Relaxed structures from a DFT study of PH2 adsorbed on Mo/N-terminated β-Mo2N(001)

They can include metastable forms and reference structures, such as a clean host or a free molecule. Learned potentials proposed many of the starting structures, and made any amorphous part.

A slab (H2Mo72N36P), relaxed in rev-vdW-DF2 with the first 72 atoms held:
111
Lattice="12.0037 0 0 -3.0009 9.0027 0 0 0 27.5" pbc="T T F"
Mo 1.511 1.5 6
Mo 7.512 1.5 6
Mo -1.49 4.501 6
Mo 4.511 4.501 6
Mo 1.51 7.502 6
Mo 7.512 7.502 6
N 0.01 0 6.094
N 6.012 0 6.094
N 3.011 3.001 6.094
N 9.013 3.001 6.094
N 0.01 6.002 6.094
N 6.012 6.002 6.094
Mo 4.511 1.5 6.189
Mo 10.513 1.5 6.189
Mo 1.511 4.501 6.189
Mo 7.512 4.501 6.189
Mo -1.49 7.502 6.189
Mo 4.511 7.502 6.189
Mo 3.011 0 7.997
Mo 9.013 0 7.997
Mo 0.01 3.001 7.997
Mo 6.012 3.001 7.997
Mo 3.011 6.002 7.997
Mo 9.013 6.002 7.997
N 1.511 1.5 8.091
N 7.512 1.5 8.091
N -1.49 4.501 8.091
N 4.511 4.501 8.091
N 1.51 7.502 8.091
N 7.512 7.502 8.091
Mo 0.01 0 8.185
Mo 6.012 0 8.185
Mo 3.011 3.001 8.185
Mo 9.013 3.001 8.185
Mo 0.01 6.002 8.185
Mo 6.012 6.002 8.185
Mo 4.511 1.5 9.993
Mo 10.513 1.5 9.993
Mo 1.511 4.501 9.993
Mo 7.512 4.501 9.993
Mo -1.49 7.502 9.993
Mo 4.511 7.502 9.993
N 3.011 0 10.088
N 9.013 0 10.088
N 0.01 3.001 10.088
N 6.012 3.001 10.088
N 3.011 6.002 10.088
N 9.013 6.002 10.088
Mo 1.511 1.5 10.182
Mo 7.512 1.5 10.182
Mo -1.49 4.501 10.182
Mo 4.511 4.501 10.182
Mo 1.51 7.502 10.182
Mo 7.512 7.502 10.182
Mo 0.01 0 11.99
Mo 6.012 0 11.99
Mo 3.011 3.001 11.99
Mo 9.013 3.001 11.99
Mo 0.01 6.002 11.99
Mo 6.012 6.002 11.99
N 4.511 1.5 12.084
N 10.513 1.5 12.084
N 1.511 4.501 12.084
N 7.512 4.501 12.084
N -1.49 7.502 12.084
N 4.511 7.502 12.084
Mo 3.011 0 12.178
Mo 9.013 0 12.178
Mo 0.01 3.001 12.178
Mo 6.012 3.001 12.178
Mo 3.011 6.002 12.178
Mo 9.013 6.002 12.178
N 0.004 0.007 14.058
N 3.007 3.003 14.057
N 9.012 2.998 14.058
Mo 4.512 4.486 14.148
N -0.012 6.021 14.055
N 6.028 5.986 14.056
Mo 1.508 7.516 14.143
N 3.021 8.992 14.056
Mo 1.514 1.508 14.152
Mo 4.507 1.494 14.226
Mo 7.505 1.488 14.161
Mo -1.501 4.514 14.161
Mo 1.514 4.515 14.21
Mo 7.522 7.492 14.164
Mo 10.499 1.492 14.267
Mo 7.557 4.536 14.255
Mo -1.535 7.472 14.251
Mo 4.516 7.495 14.251
Mo 3.07 0.062 16.04
Mo 5.954 2.931 16.042
Mo 0.024 3.025 16.01
Mo 2.999 5.985 16.006
Mo 6.01 6.037 16.05
Mo 9.014 6.008 15.994
Mo 6.009 8.988 15.988
Mo 5.958 0.069 16.095
Mo 3.045 2.968 16.1
Mo 9.026 3 16.053
Mo 0.044 5.946 16.053
Mo 8.986 8.995 16.052
N 1.448 1.498 16.271
N 7.576 1.487 16.295
N 4.531 4.545 16.268
N 10.487 4.511 16.334
N 1.515 7.474 16.259
H 1.508 4.497 16.436
N 7.519 7.494 16.354
P 4.497 1.511 17.57
H 4.496 1.512 19.004

A slab (H2Mo72N36P), relaxed in rev-vdW-DF2 with the first 72 atoms held:
111
Lattice="12.0037 0 0 -3.0009 9.0027 0 0 0 27.5" pbc="T T F"
Mo 1.511 1.5 6
Mo 7.512 1.5 6
Mo -1.49 4.501 6
Mo 4.511 4.501 6
Mo 1.51 7.502 6
Mo 7.512 7.502 6
N 0.01 0 6.094
N 6.012 0 6.094
N 3.011 3.001 6.094
N 9.013 3.001 6.094
N 0.01 6.002 6.094
N 6.012 6.002 6.094
Mo 4.511 1.5 6.189
Mo 10.513 1.5 6.189
Mo 1.511 4.501 6.189
Mo 7.512 4.501 6.189
Mo -1.49 7.502 6.189
Mo 4.511 7.502 6.189
Mo 3.011 0 7.997
Mo 9.013 0 7.997
Mo 0.01 3.001 7.997
Mo 6.012 3.001 7.997
Mo 3.011 6.002 7.997
Mo 9.013 6.002 7.997
N 1.511 1.5 8.091
N 7.512 1.5 8.091
N -1.49 4.501 8.091
N 4.511 4.501 8.091
N 1.51 7.502 8.091
N 7.512 7.502 8.091
Mo 0.01 0 8.185
Mo 6.012 0 8.185
Mo 3.011 3.001 8.185
Mo 9.013 3.001 8.185
Mo 0.01 6.002 8.185
Mo 6.012 6.002 8.185
Mo 4.511 1.5 9.993
Mo 10.513 1.5 9.993
Mo 1.511 4.501 9.993
Mo 7.512 4.501 9.993
Mo -1.49 7.502 9.993
Mo 4.511 7.502 9.993
N 3.011 0 10.088
N 9.013 0 10.088
N 0.01 3.001 10.088
N 6.012 3.001 10.088
N 3.011 6.002 10.088
N 9.013 6.002 10.088
Mo 1.511 1.5 10.182
Mo 7.512 1.5 10.182
Mo -1.49 4.501 10.182
Mo 4.511 4.501 10.182
Mo 1.51 7.502 10.182
Mo 7.512 7.502 10.182
Mo 0.01 0 11.99
Mo 6.012 0 11.99
Mo 3.011 3.001 11.99
Mo 9.013 3.001 11.99
Mo 0.01 6.002 11.99
Mo 6.012 6.002 11.99
N 4.511 1.5 12.084
N 10.513 1.5 12.084
N 1.511 4.501 12.084
N 7.512 4.501 12.084
N -1.49 7.502 12.084
N 4.511 7.502 12.084
Mo 3.011 0 12.178
Mo 9.013 0 12.178
Mo 0.01 3.001 12.178
Mo 6.012 3.001 12.178
Mo 3.011 6.002 12.178
Mo 9.013 6.002 12.178
N 3.015 2.997 14.034
N 0.002 0.004 14.055
Mo 1.518 1.503 14.116
N 9.009 3.003 14.061
N 0.008 6.003 14.058
N 6.012 6.001 14.066
N 3.015 8.997 14.065
Mo 7.518 1.492 14.164
Mo -1.498 4.502 14.15
Mo 4.5 4.476 14.169
Mo 1.519 7.495 14.169
Mo 7.513 7.508 14.166
Mo 4.502 1.508 14.264
Mo 10.481 1.475 14.254
Mo 1.509 4.502 14.254
Mo 7.505 4.504 14.267
Mo -1.485 7.511 14.265
Mo 4.51 7.499 14.27
Mo 9.013 0.007 15.982
Mo 6.02 3.002 15.986
Mo 0.074 3.063 16.026
Mo 3.023 6.012 15.979
Mo 9.017 6.01 15.983
Mo 0.02 8.993 15.983
Mo 5.989 0.023 16.058
Mo 8.997 2.996 16.055
Mo 2.967 3.082 16.118
Mo -0.01 6.016 16.052
Mo 6.021 6.009 16.062
Mo 8.982 8.969 16.053
N 1.523 1.43 16.21
N 7.508 1.492 16.339
N 4.547 4.505 16.319
N 10.476 4.512 16.297
N 1.524 7.484 16.34
N 7.492 7.5 16.349
P 1.446 3.576 18.048
H 1.402 4.802 18.774
H 1.413 2.685 19.166

A slab (H2Mo72N36P), relaxed in rev-vdW-DF2 with the first 72 atoms held:
111
Lattice="12.0037 0 0 -3.0009 9.0027 0 0 0 27.5" pbc="T T F"
Mo 1.511 1.5 6
Mo 7.512 1.5 6
Mo -1.49 4.501 6
Mo 4.511 4.501 6
Mo 1.51 7.502 6
Mo 7.512 7.502 6
N 0.01 0 6.094
N 6.012 0 6.094
N 3.011 3.001 6.094
N 9.013 3.001 6.094
N 0.01 6.002 6.094
N 6.012 6.002 6.094
Mo 4.511 1.5 6.189
Mo 10.513 1.5 6.189
Mo 1.511 4.501 6.189
Mo 7.512 4.501 6.189
Mo -1.49 7.502 6.189
Mo 4.511 7.502 6.189
Mo 3.011 0 7.997
Mo 9.013 0 7.997
Mo 0.01 3.001 7.997
Mo 6.012 3.001 7.997
Mo 3.011 6.002 7.997
Mo 9.013 6.002 7.997
N 1.511 1.5 8.091
N 7.512 1.5 8.091
N -1.49 4.501 8.091
N 4.511 4.501 8.091
N 1.51 7.502 8.091
N 7.512 7.502 8.091
Mo 0.01 0 8.185
Mo 6.012 0 8.185
Mo 3.011 3.001 8.185
Mo 9.013 3.001 8.185
Mo 0.01 6.002 8.185
Mo 6.012 6.002 8.185
Mo 4.511 1.5 9.993
Mo 10.513 1.5 9.993
Mo 1.511 4.501 9.993
Mo 7.512 4.501 9.993
Mo -1.49 7.502 9.993
Mo 4.511 7.502 9.993
N 3.011 0 10.088
N 9.013 0 10.088
N 0.01 3.001 10.088
N 6.012 3.001 10.088
N 3.011 6.002 10.088
N 9.013 6.002 10.088
Mo 1.511 1.5 10.182
Mo 7.512 1.5 10.182
Mo -1.49 4.501 10.182
Mo 4.511 4.501 10.182
Mo 1.51 7.502 10.182
Mo 7.512 7.502 10.182
Mo 0.01 0 11.99
Mo 6.012 0 11.99
Mo 3.011 3.001 11.99
Mo 9.013 3.001 11.99
Mo 0.01 6.002 11.99
Mo 6.012 6.002 11.99
N 4.511 1.5 12.084
N 10.513 1.5 12.084
N 1.511 4.501 12.084
N 7.512 4.501 12.084
N -1.49 7.502 12.084
N 4.511 7.502 12.084
Mo 3.011 0 12.178
Mo 9.013 0 12.178
Mo 0.01 3.001 12.178
Mo 6.012 3.001 12.178
Mo 3.011 6.002 12.178
Mo 9.013 6.002 12.178
N 9.019 2.992 14.042
N 6.003 6.01 14.046
N 6.009 0.002 14.064
N 3.007 3.003 14.061
Mo 10.502 4.492 14.142
N 0.011 6.002 14.058
N -2.988 9 14.059
Mo 1.518 1.492 14.165
Mo 7.528 1.508 14.166
Mo 4.515 4.519 14.157
Mo 7.503 4.494 14.222
Mo -1.436 7.55 14.241
Mo 1.509 7.507 14.167
Mo 7.501 7.498 14.15
Mo 4.5 1.495 14.267
Mo 10.49 1.5 14.279
Mo 1.51 4.503 14.263
Mo 4.535 7.504 14.279
Mo 9.004 0.005 16.002
Mo 0.008 2.993 15.985
Mo 5.973 2.973 15.959
Mo 3.012 5.994 15.987
Mo 8.981 5.967 16
Mo 0.012 8.999 15.981
Mo 0.027 0.032 16.05
Mo 2.98 2.999 16.057
Mo 8.909 3.114 16.114
Mo 6.129 5.911 16.108
Mo 0.047 6.024 16.053
Mo 3.014 8.981 16.056
N 7.494 1.5 16.301
N -1.42 4.495 16.261
N 4.494 4.503 16.289
N 7.512 7.567 16.276
N 1.53 1.492 16.35
N 1.522 7.517 16.35
H 8.283 3.522 18.029
H 6.576 5.159 18.013
P 8.094 5.043 18.079
